Relaxed crystal structures

Sc2GaN3 (P63/mmc), relaxed in r2SCAN:
{"group": "P6_3/mmc", "cell": {"a": 3.617, "c": 13.349}, "sites": [["Sc", "4f", "1/3", "2/3", 0.5864], ["Ga", "2c", "1/3", "2/3", 0.25], ["N", "2d", "1/3", "2/3", 0.75], ["N", "4f", "1/3", "2/3", 0.0845]]}

Sc2GaN3 (P63mc), relaxed in r2SCAN:
{"group": "P6_3mc", "cell": {"a": 3.209, "c": 15.701}, "sites": [["N", "2a", 0, 0, 0], ["Ga", "2b", "1/3", "2/3", 0.0565], ["N", "2b", "1/3", "2/3", 0.1732], ["Sc", "2a", 0, 0, 0.2342], ["N", "2b", "1/3", "2/3", 0.8337], ["Sc", "2b", "1/3", "2/3", 0.4016]]}

Sc2GaN3 (P-3m1), relaxed in r2SCAN:
{"group": "P-3m1", "cell": {"a": 3.136, "c": 7.538}, "sites": [["Ga", "1a", 0, 0, 0], ["N", "2d", "1/3", "2/3", 0.1566], ["Sc", "2d", "1/3", "2/3", 0.6739], ["N", "1b", 0, 0, 0.5]]}

Sc2GaN3 (Pnma), relaxed in r2SCAN:
{"group": "Pnma", "cell": {"a": 10.302, "b": 3.021, "c": 10.531}, "sites": [["Sc", "4c", 0.773, 0.25, -0.0681], ["Sc", "4c", 0.0504, 0.25, 0.775], ["Ga", "4c", 0.2159, 0.25, 0.3011], ["N", "4c", 0.0888, 0.25, 0.1665], ["N", "4c", 0.3527, 0.25, 0.1652], ["N", "4c", 0.2281, 0.25, 0.9044]]}

Sc2GaN3 (P3m1), relaxed in r2SCAN:
{"group": "P3m1", "cell": {"a": 3.182, "c": 101.458}, "sites": [["N", "1a", 0, 0, 0], ["Ga", "1b", "1/3", "2/3", 0.0077], ["N", "1b", "1/3", "2/3", 0.0266], ["Ga", "1a", 0, 0, 0.0333], ["N", "1a", 0, 0, 0.0523], ["Ga", "1b", "1/3", "2/3", 0.0589], ["N", "1b", "1/3", "2/3", 0.0779], ["Ga", "1a", 0, 0, 0.0845], ["N", "1a", 0, 0, 0.1036], ["Ga", "1b", "1/3", "2/3", 0.1102], ["N", "1b", "1/3", "2/3", 0.1292], ["Ga", "1a", 0, 0, 0.1358], ["N", "1a", 0, 0, 0.1548], ["Ga", "1b", "1/3", "2/3", 0.1614], ["N", "1b", "1/3", "2/3", 0.1804], ["Ga", "1a", 0, 0, 0.187], ["N", "1a", 0, 0, 0.206], ["Ga", "1b", "1/3", "2/3", 0.2126], ["N", "1b", "1/3", "2/3", 0.2316], ["Ga", "1a", 0, 0, 0.2382], ["N", "1a", 0, 0, 0.2572], ["Ga", "1b", "1/3", "2/3", 0.2638], ["N", "1b", "1/3", "2/3", 0.2828], ["Ga", "1a", 0, 0, 0.2894], ["N", "1a", 0, 0, 0.3084], ["Ga", "1c", "2/3", "1/3", 0.3153], ["N", "1c", "2/3", "1/3", 0.3339], ["Sc", "1a", 0, 0, 0.3443], ["N", "1b", "1/3", "2/3", 0.3584], ["Sc", "1c", "2/3", "1/3", 0.3704], ["N", "1a", 0, 0, 0.3838], ["Sc", "1b", "1/3", "2/3", 0.3961], ["N", "1c", "2/3", "1/3", 0.4093], ["Sc", "1a", 0, 0, 0.4218], ["N", "1b", "1/3", "2/3", 0.4348], ["Sc", "1c", "2/3", "1/3", 0.4474], ["N", "1a", 0, 0, 0.4604], ["Sc", "1b", "1/3", "2/3", 0.473], ["N", "1c", "2/3", "1/3", 0.486], ["Sc", "1a", 0, 0, 0.4986], ["N", "1b", "1/3", "2/3", 0.5116], ["Sc", "1c", "2/3", "1/3", 0.5242], ["N", "1a", 0, 0, 0.5372], ["Sc", "1b", "1/3", "2/3", 0.5498], ["N", "1c", "2/3", "1/3", 0.5628], ["Sc", "1a", 0, 0, 0.5754], ["N", "1b", "1/3", "2/3", 0.5884], ["Sc", "1c", "2/3", "1/3", 0.601], ["N", "1a", 0, 0, 0.6139], ["Sc", "1b", "1/3", "2/3", 0.6266], ["N", "1c", "2/3", "1/3", 0.6395], ["Sc", "1a", 0, 0, 0.6522], ["N", "1b", "1/3", "2/3", 0.6651], ["Sc", "1c", "2/3", "1/3", 0.6778], ["N", "1a", 0, 0, 0.6907], ["Sc", "1b", "1/3", "2/3", 0.7034], ["N", "1c", "2/3", "1/3", 0.7163], ["Sc", "1a", 0, 0, 0.7289], ["N", "1b", "1/3", "2/3", 0.7419], ["Sc", "1c", "2/3", "1/3", 0.7545], ["N", "1a", 0, 0, 0.7675], ["Sc", "1b", "1/3", "2/3", 0.7801], ["N", "1c", "2/3", "1/3", 0.7931], ["Sc", "1a", 0, 0, 0.8057], ["N", "1b", "1/3", "2/3", 0.8187], ["Sc", "1c", "2/3", "1/3", 0.8313], ["N", "1a", 0, 0, 0.8443], ["Sc", "1b", "1/3", "2/3", 0.8569], ["N", "1c", "2/3", "1/3", 0.8699], ["Sc", "1a", 0, 0, 0.8824], ["N", "1b", "1/3", "2/3", 0.8955], ["Sc", "1c", "2/3", "1/3", 0.908], ["N", "1a", 0, 0, 0.9212], ["Sc", "1b", "1/3", "2/3", 0.9335], ["N", "1c", "2/3", "1/3", 0.9469], ["Sc", "1a", 0, 0, 0.9588], ["N", "1b", "1/3", "2/3", 0.9729], ["Sc", "1c", "2/3", "1/3", 0.9839]]}

Sc2GaN3 (Imm2), relaxed in r2SCAN:
{"group": "Imm2", "cell": {"a": 3.166, "b": 28.872, "c": 4.582}, "sites": [["Ga", "2b", 0, 0.5, 0], ["N", "2a", 0, 0, 0.2479], ["Ga", "4d", 0, 0.0533, 0.0008], ["N", "4d", 0, 0.4438, 0.2283], ["N", "4d", 0, 0.1164, 0.1274], ["Sc", "4d", 0, 0.1146, 0.5805], ["N", "4d", 0, 0.3334, 0.1048], ["Sc", "4d", 0, 0.3335, 0.5959], ["N", "4d", 0, 0.2234, 0.1035], ["Sc", "4d", 0, 0.2234, 0.5993]]}

Sc2GaN3 (P2/m), relaxed in r2SCAN:
{"group": "P2/m", "cell": {"a": 5.636, "b": 3.151, "c": 8.102, "beta": 106.09}, "sites": [["Ga", "2m", 0.7996, 0, 0.0545], ["N", "2m", 0.1863, 0, 0.1752], ["N", "2n", 0.7141, 0.5, 0.1735], ["Sc", "2n", 0.104, 0.5, 0.3391], ["Sc", "2m", 0.5848, 0, 0.3262], ["N", "1c", 0, 0, 0.5], ["N", "1h", 0.5, 0.5, 0.5]]}

Sc2GaN3 (Imm2), relaxed in r2SCAN:
{"group": "Imm2", "cell": {"a": 3.19, "b": 29.341, "c": 4.561}, "sites": [["Ga", "2b", 0, 0.5, 0], ["N", "2a", 0, 0, 0.257], ["Ga", "4d", 0, 0.0541, 0.0046], ["N", "4d", 0, 0.4488, 0.2547], ["N", "4d", 0, 0.3821, 0.6518], ["Sc", "4d", 0, 0.3811, 0.1149], ["N", "4d", 0, 0.1673, 0.636], ["Sc", "4d", 0, 0.1669, 0.1282], ["N", "4d", 0, 0.2755, 0.6334], ["Sc", "4d", 0, 0.2755, 0.1313]]}

Sc2GaN3 (Imm2), relaxed in r2SCAN:
{"group": "Imm2", "cell": {"a": 3.177, "b": 124.349, "c": 4.513}, "sites": [["Ga", "2a", 0, 0, 0], ["N", "2b", 0, 0.5, 0.25], ["Ga", "4d", 0, 0.4872, 0], ["N", "4d", 0, 0.0128, 0.2501], ["Ga", "4d", 0, 0.0255, -0.0001], ["N", "4d", 0, 0.4744, 0.25], ["Ga", "4d", 0, 0.4617, -0.0001], ["N", "4d", 0, 0.0383, 0.2501], ["Ga", "4d", 0, 0.051, -0.0009], ["N", "4d", 0, 0.4489, 0.2499], ["Ga", "4d", 0, 0.4359, 0.0041], ["N", "4d", 0, 0.0637, 0.2528], ["Ga", "4d", 0, 0.0763, 0.0106], ["N", "4d", 0, 0.423, 0.2353], ["N", "4d", 0, 0.0911, 0.1323], ["Sc", "4d", 0, 0.0906, 0.5917], ["N", "4d", 0, 0.3972, 0.1122], ["Sc", "4d", 0, 0.3972, 0.6059], ["N", "4d", 0, 0.1159, 0.1113], ["Sc", "4d", 0, 0.1159, 0.6088], ["N", "4d", 0, 0.3715, 0.1106], ["Sc", "4d", 0, 0.3715, 0.61], ["N", "4d", 0, 0.1414, 0.1104], ["Sc", "4d", 0, 0.1414, 0.6102], ["N", "4d", 0, 0.3459, 0.1104], ["Sc", "4d", 0, 0.3459, 0.6103], ["N", "4d", 0, 0.167, 0.1103], ["Sc", "4d", 0, 0.1669, 0.6103], ["N", "4d", 0, 0.3203, 0.1103], ["Sc", "4d", 0, 0.3203, 0.6103], ["N", "4d", 0, 0.1925, 0.1103], ["Sc", "4d", 0, 0.1925, 0.6103], ["N", "4d", 0, 0.2947, 0.1103], ["Sc", "4d", 0, 0.2947, 0.6103], ["N", "4d", 0, 0.2181, 0.1103], ["Sc", "4d", 0, 0.2181, 0.6103], ["N", "4d", 0, 0.2692, 0.1103], ["Sc", "4d", 0, 0.2692, 0.6103], ["N", "4d", 0, 0.2436, 0.1103], ["Sc", "4d", 0, 0.2436, 0.6103]]}

Sc2GaN3 (P3m1), no spin, relaxed in r2SCAN:
{"group": "P3m1", "cell": {"a": 3.183, "c": 46.916}, "sites": [["N", "1a", 0, 0, 0], ["Ga", "1b", "1/3", "2/3", 0.017], ["N", "1b", "1/3", "2/3", 0.0575], ["Ga", "1a", 0, 0, 0.0724], ["N", "1a", 0, 0, 0.113], ["Ga", "1b", "1/3", "2/3", 0.128], ["N", "1b", "1/3", "2/3", 0.1686], ["Ga", "1a", 0, 0, 0.1836], ["N", "1a", 0, 0, 0.2242], ["Ga", "1b", "1/3", "2/3", 0.2392], ["N", "1b", "1/3", "2/3", 0.2797], ["Ga", "1a", 0, 0, 0.295], ["N", "1a", 0, 0, 0.3349], ["Sc", "1b", "1/3", "2/3", 0.3569], ["N", "1c", "2/3", "1/3", 0.388], ["Sc", "1a", 0, 0, 0.4135], ["N", "1b", "1/3", "2/3", 0.4427], ["Sc", "1c", "2/3", "1/3", 0.4691], ["N", "1a", 0, 0, 0.4979], ["Sc", "1b", "1/3", "2/3", 0.5244], ["N", "1c", "2/3", "1/3", 0.5531], ["Sc", "1a", 0, 0, 0.5798], ["N", "1b", "1/3", "2/3", 0.6085], ["Sc", "1c", "2/3", "1/3", 0.6351], ["N", "1a", 0, 0, 0.6638], ["Sc", "1b", "1/3", "2/3", 0.6905], ["N", "1c", "2/3", "1/3", 0.7191], ["Sc", "1a", 0, 0, 0.7458], ["N", "1b", "1/3", "2/3", 0.7745], ["Sc", "1c", "2/3", "1/3", 0.8011], ["N", "1a", 0, 0, 0.8299], ["Sc", "1b", "1/3", "2/3", 0.8563], ["N", "1c", "2/3", "1/3", 0.8854], ["Sc", "1a", 0, 0, 0.9111], ["N", "1b", "1/3", "2/3", 0.9417], ["Sc", "1c", "2/3", "1/3", 0.9654]]}

Sc2GaN3 (R3m), relaxed in r2SCAN:
{"group": "R3m", "cell": {"a": 3.203, "c": 23.596}, "sites": [["N", "3a", 0, 0, 0], ["Ga", "3a", 0, 0, 0.3713], ["N", "3a", 0, 0, 0.449], ["Sc", "3a", 0, 0, 0.8234], ["N", "3a", 0, 0, 0.2227], ["Sc", "3a", 0, 0, 0.6015]]}

Sc2GaN3 (Pmn21), relaxed in r2SCAN:
{"group": "Pmn2_1", "cell": {"a": 3.175, "b": 38.315, "c": 4.524}, "sites": [["Sc", "2a", 0, 0.0208, 0], ["Sc", "2a", 0, 0.1037, 0.0001], ["Sc", "2a", 0, 0.1868, 0.0004], ["Sc", "2a", 0, 0.2702, 0.0048], ["Sc", "2a", 0, 0.6904, 0.0193], ["Sc", "2a", 0, 0.7724, 0.0016], ["Sc", "2a", 0, 0.8551, 0.0002], ["Sc", "2a", 0, 0.9379, 0], ["Ga", "2a", 0, 0.3958, 0.6068], ["Ga", "2a", 0, 0.4792, 0.6112], ["Ga", "2a", 0, 0.5619, 0.6119], ["Ga", "2a", 0, 0.6438, 0.6001], ["N", "2a", 0, 0.0208, 0.5], ["N", "2a", 0, 0.1038, 0.5], ["N", "2a", 0, 0.1868, 0.4998], ["N", "2a", 0, 0.2701, 0.4982], ["N", "2a", 0, 0.3537, 0.3752], ["N", "2a", 0, 0.4378, 0.361], ["N", "2a", 0, 0.5206, 0.361], ["N", "2a", 0, 0.6031, 0.3581], ["N", "2a", 0, 0.6917, 0.4778], ["N", "2a", 0, 0.7724, 0.4992], ["N", "2a", 0, 0.8551, 0.4999], ["N", "2a", 0, 0.9379, 0.5]]}
